Relaxed structures: I4/m Ba2CaWO6(001) on Fd-3m Ge(100)

1 cell of Ba2CaWO6(001) on 2 of Ge(100), with [010] along [001]; the film is strained by −4.5% and −4.5% in the plane and +3.5% along its normal. The learned potential PET-MAD placed the film on the substrate, for up to three pairs of terminations. DFT then relaxed up to 6 Å on each side of the interface, with the rest of the substrate held and the rest of the film rigid, and the same atoms of each slab alone.

The interface (10 Ba, 5 Ca, 32 Ge, 4 H, 30 O and 5 W atoms), relaxed in r2SCAN+rVV10:
86
Lattice="4.0008 4.0008 0 -4.0008 4.0008 0 0 0 60.48" pbc="T T F"
H -1.188 2.007 7.915
H 1.194 2.016 7.91
H -1.188 6.008 7.915
H 1.194 6.016 7.91
Ge 0.005 2.009 8.854
Ge 0.005 6.01 8.854
Ge 0.003 0.008 10.231
Ge 0.003 4.009 10.231
Ge -1.997 4.005 11.641
Ge 2.004 4.005 11.641
Ge -2 2.005 13.062
Ge 2.001 2.005 13.062
Ge 0 2 14.478
Ge 0 6.001 14.478
Ge 0 0 15.893
Ge 0 4.001 15.893
Ge -2 4.001 17.307
Ge 2 4.001 17.307
Ge -2 2 18.722
Ge 2 2 18.722
Ge 0 2 20.136
Ge 0 6.001 20.136
Ge 0 0 21.551
Ge 0 4.001 21.551
Ge -2 4.001 22.965
Ge 2 4.001 22.965
Ge -2 2 24.38
Ge 2 2 24.38
Ge 0.011 6.002 25.743
Ge -0.019 2.001 25.847
Ge -0.025 4.075 27.212
Ge -0.025 7.928 27.212
Ge -2.029 4 28.648
Ge 1.972 3.999 28.648
Ge -1.514 1.999 29.951
Ge 1.076 1.999 29.982
O 1.346 2.005 31.862
Ba -0.867 4.008 32.365
Ba 3.142 3.973 32.364
O 0.904 6.014 32.66
O -1.042 1.622 34.432
O -2.465 3.881 34.493
W 1.094 6.024 34.53
Ca 1.113 2.019 34.568
O 0.704 4.163 34.557
O -0.757 6.457 34.664
O 1.155 6.04 36.507
Ba -0.902 4.053 36.733
Ba 3.096 4.054 36.744
O 1.084 2.038 36.928
W 1.095 2.046 38.891
O -0.761 2.355 38.893
O 1.407 3.902 38.895
O -3.22 4.191 38.894
O -1.049 5.732 38.892
Ca 1.095 6.047 38.889
O 1.096 2.045 40.85
Ba -0.905 4.045 41.061
Ba 3.095 4.045 41.06
O 1.096 6.048 41.273
O -1.049 1.731 43.229
Ca 1.095 2.046 43.226
O -2.594 3.902 43.233
O 0.78 4.191 43.232
W 1.095 6.047 43.229
O -0.761 6.356 43.231
O 1.096 6.046 45.188
Ba -0.906 4.045 45.398
Ba 3.095 4.045 45.398
O 1.096 2.047 45.611
O -0.754 2.442 47.55
O -1.056 5.644 47.549
Ca 1.095 6.045 47.517
W 1.095 2.042 47.592
O 1.491 3.895 47.6
O -3.307 4.193 47.586
O 1.097 2.037 49.523
Ba -0.893 4.044 49.746
Ba 3.095 4.045 49.749
O 1.099 6.06 49.903
O -1.015 2.028 51.607
O -0.791 6.072 51.606
W 1.097 6.048 51.802
Ca 1.097 2.039 52.275
O -2.884 3.713 52.515
O 1.073 4.366 52.481

The strained slab of I4/m Ba2CaWO6(001) alone (10 Ba, 5 Ca, 30 O and 5 W atoms), relaxed in r2SCAN+rVV10:
50
Lattice="4.0008 4.0008 0 -4.0008 4.0008 0 0 0 33.6" pbc="T T F"
O 1.086 1.977 6.644
Ba -0.93 4.068 6.865
Ba 3.103 4.066 6.864
O 1.1 6.061 7.031
Ca 1.089 2.051 8.934
O -1.074 1.581 8.997
O -2.444 3.887 9.003
O 0.621 4.213 8.979
W 1.091 6.051 8.986
O -0.747 6.517 8.982
O 1.085 6.044 10.945
Ba -0.909 4.046 11.196
Ba 3.093 4.047 11.196
O 1.094 2.05 11.385
W 1.093 2.048 13.341
O -0.763 2.357 13.343
O 1.405 3.904 13.345
O -3.223 4.193 13.344
O -1.052 5.734 13.341
Ca 1.092 6.049 13.338
O 1.093 2.047 15.3
Ba -0.907 4.047 15.51
Ba 3.093 4.046 15.51
O 1.094 6.05 15.722
O -1.052 1.733 17.679
Ca 1.092 2.048 17.676
O -2.596 3.904 17.682
O 0.778 4.193 17.681
W 1.093 6.049 17.678
O -0.763 6.358 17.681
O 1.094 6.048 19.637
Ba -0.908 4.046 19.848
Ba 3.093 4.047 19.848
O 1.094 2.049 20.06
W 1.093 2.044 22.042
O -0.756 2.444 21.999
O 1.489 3.897 22.049
O -3.309 4.195 22.035
O -1.058 5.646 21.998
Ca 1.093 6.047 21.966
O 1.094 2.039 23.973
Ba -0.895 4.046 24.195
Ba 3.093 4.046 24.198
O 1.097 6.062 24.352
O -1.017 2.03 26.057
O -0.793 6.074 26.055
W 1.095 6.05 26.252
Ca 1.095 2.041 26.724
O 1.071 4.368 26.931
O -2.886 3.715 26.965

The interface (10 Ba, 5 Ca, 32 Ge, 4 H, 30 O and 5 W atoms), relaxed in r2SCAN+rVV10:
86
Lattice="4.0008 4.0008 0 -4.0008 4.0008 0 0 0 57.6" pbc="T T F"
H -1.188 2.007 6.63
H 1.194 2.016 6.625
H -1.188 6.008 6.63
H 1.194 6.016 6.625
Ge 0.005 2.009 7.57
Ge 0.005 6.01 7.57
Ge 0.003 0.008 8.947
Ge 0.003 4.009 8.947
Ge -1.997 4.005 10.356
Ge 2.004 4.005 10.356
Ge -2 2.005 11.777
Ge 2.001 2.005 11.777
Ge 0 2 13.194
Ge 0 6.001 13.194
Ge 0 0 14.608
Ge 0 4.001 14.608
Ge -2 4.001 16.023
Ge 2 4.001 16.023
Ge -2 2 17.437
Ge 2 2 17.437
Ge 0 2 18.852
Ge 0 6.001 18.852
Ge 0 0 20.266
Ge 0 4.001 20.266
Ge -2 4.001 21.681
Ge 2 4.001 21.681
Ge -2 2 23.095
Ge 2 2 23.095
Ge 0.002 6.003 24.449
Ge -0.007 2.002 24.566
Ge -0.009 4.09 25.923
Ge -0.012 7.917 25.922
Ge -2.011 3.981 27.366
Ge 1.991 4.023 27.372
Ge 1.089 1.999 28.538
Ge -1.415 2.005 28.686
O 1.264 1.997 30.402
Ca -0.416 6.051 30.71
W -0.57 2.047 31.335
O -0.376 3.894 31.315
O 3.55 4.192 31.352
O 1.641 6.087 31.628
O -0.152 2.052 33.192
Ba -2.46 4.026 33.414
Ba 1.539 4.069 33.395
O -0.576 6.057 33.629
O 1.397 5.699 35.487
Ca -0.444 2.063 35.625
O 1.69 2.482 35.64
O -0.838 4.214 35.59
W -0.476 6.071 35.552
O -0.054 7.921 35.564
O -0.441 6.079 37.535
Ba -2.443 4.077 37.746
Ba 1.559 4.078 37.746
O -0.441 2.08 37.958
O 1.415 1.764 39.915
W -0.441 2.079 39.914
O -2.298 2.388 39.916
O -0.13 3.935 39.918
O 3.244 4.224 39.917
Ca -0.442 6.08 39.911
O -0.441 2.078 41.873
Ba -2.442 4.078 42.084
Ba 1.558 4.077 42.083
O -0.441 6.081 42.296
Ca -0.442 2.079 44.249
O 1.703 2.388 44.254
O 3.871 3.935 44.256
O -0.756 4.224 44.255
O 1.415 5.765 44.252
W -0.441 6.079 44.252
O -0.441 6.079 46.202
Ba -2.441 4.079 46.399
Ba 1.559 4.08 46.398
O -0.441 2.079 46.649
O 1.397 1.614 48.603
W -0.44 2.079 48.607
O -2.277 2.538 48.608
O 0.021 3.915 48.606
O 3.096 4.242 48.603
Ca -0.441 6.08 48.666
O -0.438 2.075 50.564
Ba -2.431 4.085 50.728
Ba 1.565 4.078 50.727
O -0.459 6.069 50.96

The strained slab of I4/m Ba2CaWO6(001) alone (10 Ba, 5 Ca, 30 O and 5 W atoms), relaxed in r2SCAN+rVV10:
50
Lattice="4.0008 4.0008 0 -4.0008 4.0008 0 0 0 33.6" pbc="T T F"
O -0.431 3.757 6.645
O 3.539 4.412 6.652
Ca -0.447 6.085 6.866
W -0.447 2.086 7.35
O 1.439 2.07 7.543
O 1.669 6.101 7.543
O -0.447 2.088 9.247
Ba -2.448 4.085 9.398
Ba 1.555 4.085 9.405
O -0.447 6.084 9.618
O -0.851 4.234 11.547
O -0.045 7.938 11.545
Ca -0.447 2.085 11.625
O 1.704 2.489 11.595
O 1.402 5.681 11.596
W -0.447 6.085 11.556
O -0.447 6.086 13.535
Ba -2.448 4.084 13.745
Ba 1.553 4.085 13.746
O -0.446 2.087 13.958
O 1.409 1.771 15.915
W -0.447 2.086 15.914
O -2.303 2.395 15.916
O -0.135 3.942 15.918
O 3.239 4.231 15.917
Ca -0.448 6.087 15.912
O -0.447 2.085 17.873
Ba -2.448 4.085 18.084
Ba 1.553 4.084 18.083
O -0.446 6.088 18.296
Ca -0.448 2.086 20.249
O 1.698 2.395 20.254
O 3.866 3.942 20.256
O -0.762 4.231 20.255
O 1.409 5.772 20.252
W -0.447 6.087 20.252
O -0.446 6.086 22.203
Ba -2.447 4.086 22.399
Ba 1.554 4.087 22.398
O -0.447 2.087 22.648
O 1.391 1.621 24.603
W -0.445 2.086 24.607
O -2.283 2.546 24.608
O 0.016 3.922 24.606
O 3.091 4.25 24.602
Ca -0.447 6.087 24.666
O -0.443 2.082 26.564
Ba -2.436 4.093 26.728
Ba 1.56 4.085 26.727
O -0.465 6.076 26.96
